Relaxed structures: Zn0.25Cd0.75Se/Zn0.125Mg0.875Se on Zn0.25Cd0.75Se(001)

Each layer is strained to the substrate's lattice, and an alloy is one quasirandom cell.

Bulk Zn0.125Mg0.875Se, strained in its (001) plane (14 Mg, 16 Se and 2 Zn atoms), relaxed in r2SCAN+rVV10:
32
Lattice="8.4825 0 0 0 8.4825 0 0 0 11.5132" pbc="T T T"
Mg 4.257 0.017 0.747
Zn 8.47 0.014 0.731
Mg 4.252 4.229 0.748
Mg 8.462 4.221 0.748
Se 2.057 0.003 2.102
Se 6.431 0.062 2.159
Se 2.116 4.243 2.156
Se 6.359 4.172 2.216
Mg 2.11 2.112 3.567
Zn 6.383 2.103 3.584
Mg 2.106 6.375 3.57
Mg 6.373 6.368 3.573
Se 4.305 2.109 4.955
Se 8.428 2.122 4.983
Se 4.24 6.368 5.007
Se 8.481 6.364 5.03
Mg 4.259 4.226 6.447
Mg 4.253 0.011 6.45
Mg 8.47 0.012 6.454
Mg 8.473 4.233 6.455
Se 2.121 0.008 7.899
Se 6.36 0.001 7.918
Se 2.12 4.238 7.913
Se 6.368 4.242 7.932
Mg 2.115 2.115 9.377
Mg 6.365 2.114 9.378
Mg 2.112 6.373 9.382
Mg 6.365 6.371 9.382
Se 4.241 2.124 10.804
Se 8.48 2.06 10.844
Se 4.246 6.364 10.829
Se 8.471 6.417 10.872

A superlattice of the two layers (17 Cd, 20 Mg, 48 Se and 11 Zn atoms), relaxed in r2SCAN:
96
Lattice="8.4825 0 0 0 8.4825 0 0 0 35.2471" pbc="T T T"
Cd 4.194 0.011 0.743
Cd 0.041 4.224 0.726
Cd 4.186 4.222 0.698
Zn 0.037 0.007 0.77
Se 6.462 8.471 2.12
Se 6.345 4.254 2.201
Se 2.015 0.006 2.289
Se 2.123 4.237 2.37
Zn 2.096 2.105 3.676
Cd 6.366 2.098 3.694
Zn 2.097 6.378 3.682
Cd 6.367 6.387 3.739
Se 0.111 2.123 5.12
Se 4.114 2.109 5.095
Se 4.099 6.368 5.137
Se 0.129 6.361 5.163
Cd 0.064 0.021 6.717
Cd 4.171 0.018 6.713
Cd 0.056 4.221 6.726
Cd 4.164 4.217 6.717
Se 6.359 0.002 8.202
Se 6.359 4.241 8.228
Se 2.118 0.113 8.373
Se 2.103 4.118 8.399
Zn 2.103 2.098 9.829
Cd 6.39 2.106 9.819
Cd 2.102 6.369 9.804
Cd 6.395 6.377 9.808
Se 4.124 2.128 11.229
Se 0.126 2.013 11.318
Se 4.238 6.349 11.333
Se 0.019 6.472 11.421
Zn 0.077 0.026 12.822
Cd 4.164 0.028 12.844
Cd 0.069 4.214 12.822
Cd 4.142 4.209 12.872
Se 6.479 0.03 14.146
Se 6.364 4.23 14.29
Se 2.003 0.005 14.405
Se 2.082 4.246 14.549
Zn 2.073 2.083 15.813
Cd 6.394 2.079 15.802
Zn 2.073 6.41 15.83
Cd 6.393 6.42 15.76
Se 4.129 2.1 17.185
Se 4.147 6.391 17.195
Se 0.101 2.053 17.296
Se 0.08 6.439 17.305
Mg 4.215 4.234 18.616
Zn 0.03 0.017 18.695
Mg 4.219 0.016 18.654
Mg 0.024 4.234 18.67
Se 6.419 0.062 20.05
Se 2.075 0 20.088
Se 2.134 4.248 20.111
Se 6.349 4.185 20.077
Mg 2.113 2.12 21.526
Zn 6.376 2.117 21.486
Mg 2.113 6.369 21.538
Mg 6.377 6.368 21.487
Se 4.316 2.115 22.897
Se 8.413 2.125 22.916
Se 4.261 6.366 22.949
Se 8.47 6.361 22.969
Mg 4.264 0.01 24.39
Mg 8.464 0.012 24.397
Mg 4.266 4.231 24.395
Mg 8.466 4.233 24.404
Se 2.126 0.006 25.832
Se 2.121 4.237 25.849
Se 6.361 -0.001 25.865
Se 6.369 4.242 25.882
Mg 2.12 2.111 27.315
Mg 6.368 2.11 27.323
Mg 2.119 6.373 27.323
Mg 6.368 6.373 27.33
Se 0.002 2.067 28.781
Se 4.246 2.135 28.758
Se 4.251 6.347 28.781
Se 8.477 6.412 28.805
Mg 4.263 0.013 30.196
Zn 8.47 0.013 30.18
Mg 8.471 4.224 30.207
Mg 4.266 4.226 30.254
Se 2.059 0 31.535
Se 6.437 0.049 31.615
Se 2.102 4.239 31.642
Se 6.397 4.181 31.726
Mg 2.082 2.083 33.028
Mg 2.079 6.397 33.029
Zn 6.419 2.075 33.066
Mg 6.417 6.392 33.091
Se 4.29 2.096 34.357
Se 4.221 6.377 34.407
Se 8.45 1.994 34.513
Se 0.035 6.483 34.565
